Relaxed surfaces of LaNaTi2O6 (R32)

Miller indices refer to the conventional cell with roughly a = 5.5 Å, c = 13.4 Å. A slab's termination, or an adsorbate's site, needn't be the most stable one. Unless it was free, the lattice is the bulk crystal's, which may come from another functional.

A (01-15) slab (5 La, 5 Na, 30 O and 10 Ti atoms), relaxed in r2SCAN with the first 17 atoms held:
50
Lattice="5.4669 0 0 2.7334 9.0578 0 0 0 27.1353" pbc="T T F"
O 3.956 5.929 11.43
Ti 2.733 7.376 11.88
O 6.984 8.84 12.341
Na 2.733 4.084 12.469
O 5.756 4.084 12.469
O 4.251 8.386 12.597
Ti 2.733 0.793 13.058
O 3.956 2.24 13.509
O 2.433 6.551 13.632
La 5.467 6.551 13.632
O 1.222 1.804 13.755
Ti 5.467 3.251 14.205
O 4.251 4.716 14.666
Na 2.733 9.018 14.794
O 5.756 9.018 14.794
O 1.517 4.262 14.922
Ti 2.733 5.727 15.383
O 2.579 7.693 7.562
O 3.027 3.597 7.915
Na 5.403 3.443 7.98
Ti 5.425 0.076 8.575
O 1.17 1.484 8.678
O 5.179 5.671 8.948
La 2.79 5.806 8.915
O 3.913 0.955 9.078
Ti 2.716 2.538 9.299
O 1.505 3.869 10.051
O 3.094 8.245 10.134
O 4.261 3.433 10.265
Na 5.468 8.35 10.351
Ti 5.454 4.956 10.593
O 6.71 6.409 11.17
O 2.402 1.564 11.348
La 5.488 1.734 11.314
La 2.655 2.277 15.811
O 3.99 7.12 15.888
O 5.108 2.388 16.019
O 6.787 6.712 16.205
Ti 5.451 8.134 16.753
Na 5.492 4.868 16.987
O 1.483 0.541 17.124
O 3.141 4.825 17.162
O 4.317 0.117 17.48
Ti 5.409 1.658 17.644
O 1.327 2.997 18.073
La 2.801 7.11 18.262
O 5.136 7.236 18.274
O 4.182 2.634 18.677
Ti 2.799 3.871 18.695
O 2.573 5.305 19.694

A (02-21) slab (10 La, 10 Na, 60 O and 20 Ti atoms), relaxed in r2SCAN with the first 36 atoms held:
100
Lattice="9.4383 0 0 3.1666 10.4652 0 0 0 27.2942" pbc="T T F"
O 3.84 0.109 11.573
O 5.424 5.341 11.573
Ti 3.135 1.907 11.897
Ti 4.718 7.14 11.897
O 2.443 3.695 12.235
O 4.027 8.928 12.235
Na 6.287 0.953 12.482
O 6.995 3.293 12.482
Na 7.87 6.186 12.482
O 8.578 8.526 12.482
O 1.568 1.105 12.728
O 3.151 6.337 12.728
Ti 0.001 0 13.066
Ti 1.584 5.232 13.066
O 9.438 4.127 13.391
O 11.022 9.359 13.391
O 4.015 1.955 13.647
La 4.719 4.284 13.647
O 5.598 7.188 13.647
La 6.302 9.516 13.647
O 8.56 1.537 13.904
O 10.143 6.769 13.904
Ti 7.854 3.335 14.228
Ti 9.438 8.568 14.228
O 7.162 5.123 14.566
O 8.746 10.356 14.566
Na 1.568 2.381 14.812
O 2.276 4.721 14.812
Na 3.151 7.614 14.812
O 3.859 9.954 14.812
O 6.287 2.532 15.059
O 7.87 7.765 15.059
Ti 4.72 1.428 15.397
Ti 6.303 6.66 15.397
O 3.136 0.322 15.721
O 4.719 5.554 15.721
O 2.861 2.291 7.53
O 4.441 7.283 7.583
O 6.654 0.525 7.885
Na 9.398 8.734 7.994
O 10.819 6.587 8.491
Ti 2.98 7.512 8.547
O 9.423 1.304 8.598
Ti 1.442 2.403 8.568
La 4.695 1.589 8.763
La 6.095 6.509 9.033
O 7.115 9.769 9.004
O 5.404 4.26 9.077
O 11.839 9.175 9.053
Ti 7.803 0.536 9.217
O 10.273 4.016 9.227
O 8.417 7.302 9.48
Ti 9.49 5.752 9.657
O 7.107 2.159 9.979
O 2.23 1.852 10.13
O 3.734 6.991 10.138
Na 3.215 4.666 10.244
O 7.89 4.805 10.226
Na 4.658 10.041 10.153
O 9.51 9.867 10.296
Ti 7.766 9.148 10.542
Ti 6.252 3.747 10.629
O 6.208 7.926 10.974
O 4.68 2.656 11.062
O 8.737 0.456 11.31
La 9.268 2.759 11.331
O 10.25 5.928 11.278
La 10.983 8.321 11.348
La 8.008 0.653 15.952
O 8.685 3.328 15.98
La 9.547 5.532 15.956
O 10.458 8.719 16.017
O 3.868 2.892 16.269
O 5.482 8.154 16.291
Ti 3.189 4.683 16.702
Ti 4.838 10.028 16.716
O 0.676 1.15 16.978
Na 6.384 3.754 17.12
O 2.369 6.481 17.092
Na 7.771 9.057 17.076
O 5.495 0.804 17.156
O 6.994 6.049 17.161
O 1.566 3.844 17.315
Ti 10.986 8.151 17.633
O 3.294 8.886 17.765
O 9.343 7.15 18.045
Ti 9.537 2.877 18.078
O 4.154 4.673 18.238
O 7.822 1.812 18.252
La 4.813 6.952 18.255
O 5.746 10.146 18.268
La 3.247 1.963 18.532
O 8.601 4.412 18.704
Ti 7.971 6.121 18.719
Ti 6.392 0.777 18.75
O 10.349 9.567 18.815
Na 0.111 0.123 19.295
O 1.045 2.219 19.409
O 6.642 6.777 19.682
O 5.13 1.446 19.782

A (01-18) slab (7 La, 7 Na, 42 O and 14 Ti atoms), relaxed in r2SCAN:
70
Lattice="5.4669 0 0 0 13.3857 0 0 0 26.4849" pbc="T T F"
O 0.071 4.733 7.301
O 5.302 11.21 7.43
Na 5.355 2.588 8.159
La 0.087 9.214 8.532
O 2.361 9.017 8.593
O 3.036 2.521 8.733
Ti 0.065 5.669 8.691
Ti 5.404 12.418 8.705
O 4.355 7.106 8.937
O 1.126 0.411 8.978
O 1.722 6.328 9.229
O 3.855 13.098 9.353
Ti 2.676 1.194 9.81
Ti 2.779 7.858 9.919
O 5.195 4.427 10.051
O 0.353 11.216 10.051
La 2.727 4.396 10.288
Na 2.734 11.179 10.298
O 4.029 9.165 10.728
O 1.494 2.393 10.875
O 1.232 8.671 10.942
O 4.227 1.964 11.022
Ti 5.44 3.235 11.646
O 3.049 6.676 11.63
Ti 0.017 9.972 11.679
O 2.375 13.259 11.652
La 5.466 0.025 11.778
Na 0.003 6.714 11.809
O 4.27 11.347 12.347
O 1.227 4.674 12.367
O 3.97 4.215 12.548
O 1.517 10.836 12.554
O 0.278 2.206 13.242
Na 2.719 2.206 13.242
La 2.741 8.899 13.242
O 5.168 8.899 13.242
Ti 2.719 12.249 13.219
Ti 2.719 5.548 13.266
O 3.97 0.197 13.937
O 1.517 6.961 13.931
O 4.27 6.45 14.138
O 1.227 13.123 14.118
La 5.466 4.387 14.707
Na 0.003 11.083 14.676
Ti 5.44 1.177 14.839
O 2.375 4.538 14.833
Ti 0.017 7.825 14.806
O 3.049 11.121 14.855
O 4.227 2.448 15.463
O 1.232 9.127 15.543
O 1.494 2.019 15.61
O 4.029 8.632 15.757
La 2.727 0.015 16.197
Na 2.734 6.618 16.186
O 0.353 6.581 16.434
O 5.195 13.37 16.434
Ti 2.779 9.939 16.566
Ti 2.676 3.218 16.675
O 3.855 4.699 17.132
O 1.722 11.469 17.256
O 1.126 4.001 17.507
O 4.355 10.691 17.548
O 3.036 1.891 17.752
Ti 5.404 5.379 17.78
Ti 0.065 12.128 17.794
O 2.361 8.78 17.892
La 0.087 8.583 17.953
Na 5.355 1.823 18.326
O 5.302 6.587 19.055
O 0.071 13.064 19.184
